Relaxed point defects in ScGaB2O6 (R-3)

Each is one defect in a periodic cell, named by the atoms that it adds and removes. Nearby atoms may have rearranged, and its site needn't be the most stable one. Unless it was free, the lattice is the bulk crystal's, which may come from another functional.

O in place of one Ga atom (B22Ga10O67Sc11, charge -5), loosely relaxed in r2SCAN:
110
Lattice="-2.3293 -1.3448 9.8727 -9.3172 2.6896 -4.9363 2.3293 -9.4138 -4.9363" pbc="T T T"
Ga -6.952 -4.026 -7.356
B -6.94 -6.725 -6.4
O -7.603 -5.538 -6.26
O -3.066 -7.886 -6.201
O -5.567 -6.798 -6.241
B -2.356 -6.7 -6.236
O -7.924 -2.739 -6.241
O -5.373 -3.839 -6.147
Sc -7.012 -1.373 -4.898
Sc -4.739 -5.468 -4.832
O -6.35 -5.097 -3.796
O -8.289 -3.698 -3.794
O -8.515 1.176 -3.772
O 0.653 -9.277 -3.711
O -1.333 -7.99 -3.676
O -1.631 -5.271 -3.661
B -6.937 -3.909 -3.672
B -9.303 0.066 -3.659
B -4.584 -8.113 -3.631
B 0.046 -8.062 -3.623
O -3.844 -6.933 -3.598
O 0.768 -6.892 -3.569
B -2.307 -4.079 -3.629
O -3.685 -4.023 -3.637
O -6.166 -2.747 -3.572
O -8.68 -1.162 -3.614
O -3.973 -1.226 -3.619
O -5.999 0.044 -3.636
Ga -9.301 -2.667 -2.46
Ga -6.993 1.318 -2.477
Ga -2.265 -6.727 -2.438
Ga -4.612 -2.712 -2.428
O -9.891 1.491 -1.694
O -2.974 -8.208 -1.316
O -0.698 -6.592 -1.259
B -4.603 -5.385 -1.253
O -3.203 -5.384 -1.31
B 0.016 -5.439 -1.293
O -5.248 -4.154 -1.27
O -0.63 -4.206 -1.254
O -7.687 -2.523 -1.274
O -3.03 -2.513 -1.277
O -0.934 -1.39 -1.256
B -6.977 -1.347 -1.284
B -2.294 -1.337 -1.298
O -7.616 -0.135 -1.297
O -2.988 -0.15 -1.31
O -5.589 -1.391 -1.246
O -5.265 -6.519 -1.062
O -8.105 -5.494 -0.728
Sc -9.202 -7.865 -0.085
Sc -4.683 -8.065 -0.032
Sc -7.012 -4.142 -0.004
Sc -2.324 -4.036 0.022
Sc -4.619 0.011 -0.001
Sc -9.427 0.241 0.025
Sc 0.162 -8.211 0.249
O -8.222 1.33 1.124
O -1.828 -7.941 1.157
O -1.368 -2.614 1.227
B -2.377 -6.708 1.282
O -3.749 -6.622 1.328
O -1.622 -5.546 1.268
O -4.007 -3.903 1.33
B -9.304 -2.666 1.333
B -4.663 -2.69 1.343
O -6.027 -2.648 1.346
O -8.591 -1.492 1.27
O -3.912 -1.536 1.275
O -6.224 0.087 1.338
O -6.296 -7.944 1.355
B -6.956 -6.736 1.429
O -6.258 -5.554 1.42
O -8.64 -3.868 1.399
O -8.325 -6.735 1.496
O 0.383 -8.589 2.087
Ga -2.304 -1.3 2.428
Ga -2.273 -9.391 2.452
Ga -4.653 -5.385 2.526
Ga -7.005 -1.356 2.455
B 0.072 -8.177 3.36
O -0.641 -6.806 3.52
O -3.321 -8.09 3.614
O -0.935 -4.052 3.641
B -2.299 -4.03 3.639
O -10 -1.283 3.631
B -9.322 -0.058 3.646
O -7.925 -0.101 3.641
B -4.636 0.001 3.599
O -3.278 -0.039 3.56
O -5.331 -6.838 3.695
O -3.042 -5.19 3.682
O -5.589 -4.076 3.693
B -6.971 -4.032 3.679
O -7.603 -2.811 3.706
O -2.942 -2.801 3.664
O -5.375 -1.173 3.675
O -0.985 -9.163 3.837
O -9.969 1.089 3.773
Sc -2.169 -6.815 4.858
Sc -4.64 -2.684 4.959
O -1.485 -0.785 5.347
B -2.296 -1.536 6.078
O -1.368 -5.373 6.21
O -3.666 -1.324 6.238
O -3.938 -4.236 6.252
O -1.721 -2.76 6.344
B -6.953 -1.355 6.279
O -6.227 -0.199 6.259
Ga -2.332 -4.112 7.468

O in place of one Ga atom (B22Ga10O67Sc11, charge -4, atomic moments summing to 0.9 μB), loosely relaxed in r2SCAN:
110
Lattice="-2.3293 -1.3448 9.8727 -9.3172 2.6896 -4.9363 2.3293 -9.4138 -4.9363" pbc="T T T"
Ga -6.948 -4.021 -7.384
B -6.95 -6.723 -6.381
O -7.622 -5.532 -6.278
O -3.054 -7.893 -6.202
O -5.58 -6.795 -6.236
B -2.326 -6.719 -6.233
O -5.375 -3.848 -6.167
O -7.921 -2.756 -6.217
Sc -4.708 -5.46 -4.852
Sc -6.992 -1.344 -4.911
O -6.318 -5.102 -3.82
O 0.654 -9.285 -3.719
O -1.334 -7.996 -3.669
O 0.785 -6.905 -3.655
O -1.644 -5.269 -3.651
B -6.92 -3.932 -3.677
O -8.303 -3.764 -3.748
O -8.532 1.161 -3.74
B -4.59 -8.112 -3.628
B 0.042 -8.068 -3.649
O -3.85 -6.934 -3.605
B -2.317 -4.072 -3.617
O -3.691 -4.011 -3.637
O -6.197 -2.749 -3.585
O -8.678 -1.191 -3.623
O -3.989 -1.225 -3.612
B -9.305 0.039 -3.648
O -6.01 0.047 -3.63
O -8.754 -5.651 -2.866
Ga -6.999 1.318 -2.464
Ga -2.283 -6.733 -2.443
Ga -9.319 -2.66 -2.435
Ga -4.628 -2.707 -2.431
O -9.931 1.498 -1.615
B -9.224 -5.417 -1.523
O -2.974 -8.205 -1.304
O -0.689 -6.6 -1.281
B -4.607 -5.384 -1.26
O -3.205 -5.386 -1.314
B 0.021 -5.437 -1.292
O -5.252 -4.153 -1.278
O -0.63 -4.214 -1.254
O -7.702 -2.527 -1.271
O -3.036 -2.512 -1.273
B -6.99 -1.351 -1.283
O -0.931 -1.407 -1.25
B -2.293 -1.343 -1.295
O -7.628 -0.137 -1.288
O -2.971 -0.144 -1.298
O -5.602 -1.397 -1.246
O -5.272 -6.516 -1.068
O -8.108 -5.46 -0.68
Sc -9.195 -7.906 -0.075
Sc -4.703 -8.06 -0.034
Sc -6.983 -4.118 0.018
Sc -2.325 -4.046 0.022
Sc -4.628 0.002 0.003
Sc -9.415 0.229 0.049
Sc 0.111 -8.188 0.111
O 0.795 -10.089 0.547
O -8.232 1.33 1.137
O -1.78 -7.967 1.166
O -1.369 -2.632 1.249
O -3.721 -6.653 1.33
B -2.35 -6.733 1.287
O -1.601 -5.567 1.269
O -4.009 -3.911 1.324
B -9.301 -2.659 1.344
B -4.658 -2.694 1.346
O -8.591 -1.484 1.27
O -3.909 -1.539 1.277
O -6.227 0.09 1.341
O -6.304 -7.954 1.36
B -6.96 -6.744 1.427
O -6.253 -5.566 1.418
O -8.633 -3.853 1.416
O -6.022 -2.646 1.352
O -8.329 -6.745 1.49
Ga -2.312 -9.413 2.441
Ga -2.31 -1.312 2.42
Ga -4.643 -5.397 2.513
Ga -6.999 -1.352 2.458
O -0.829 -9.248 3.626
O -3.282 -8.121 3.639
O -0.668 -6.823 3.554
B -2.305 -4.011 3.64
O -10.006 -1.272 3.619
B -9.321 -0.051 3.637
O -7.928 -0.104 3.643
B -4.647 0.001 3.602
O -3.281 -0.036 3.565
O -5.29 -6.851 3.691
O -3.047 -5.173 3.675
O -5.592 -4.093 3.68
B -6.973 -4.042 3.665
O -0.94 -4.05 3.653
O -7.595 -2.814 3.705
O -2.949 -2.787 3.666
O -5.377 -1.173 3.673
O -9.967 1.099 3.764
Sc -2.226 -6.744 4.89
Sc -4.668 -2.705 4.951
B -2.344 -1.542 6.076
O -1.367 -5.37 6.234
O -3.711 -1.351 6.227
O -3.938 -4.238 6.257
O -1.742 -2.759 6.297
B -6.966 -1.353 6.281
O -6.241 -0.196 6.256
Ga -2.336 -4.104 7.469
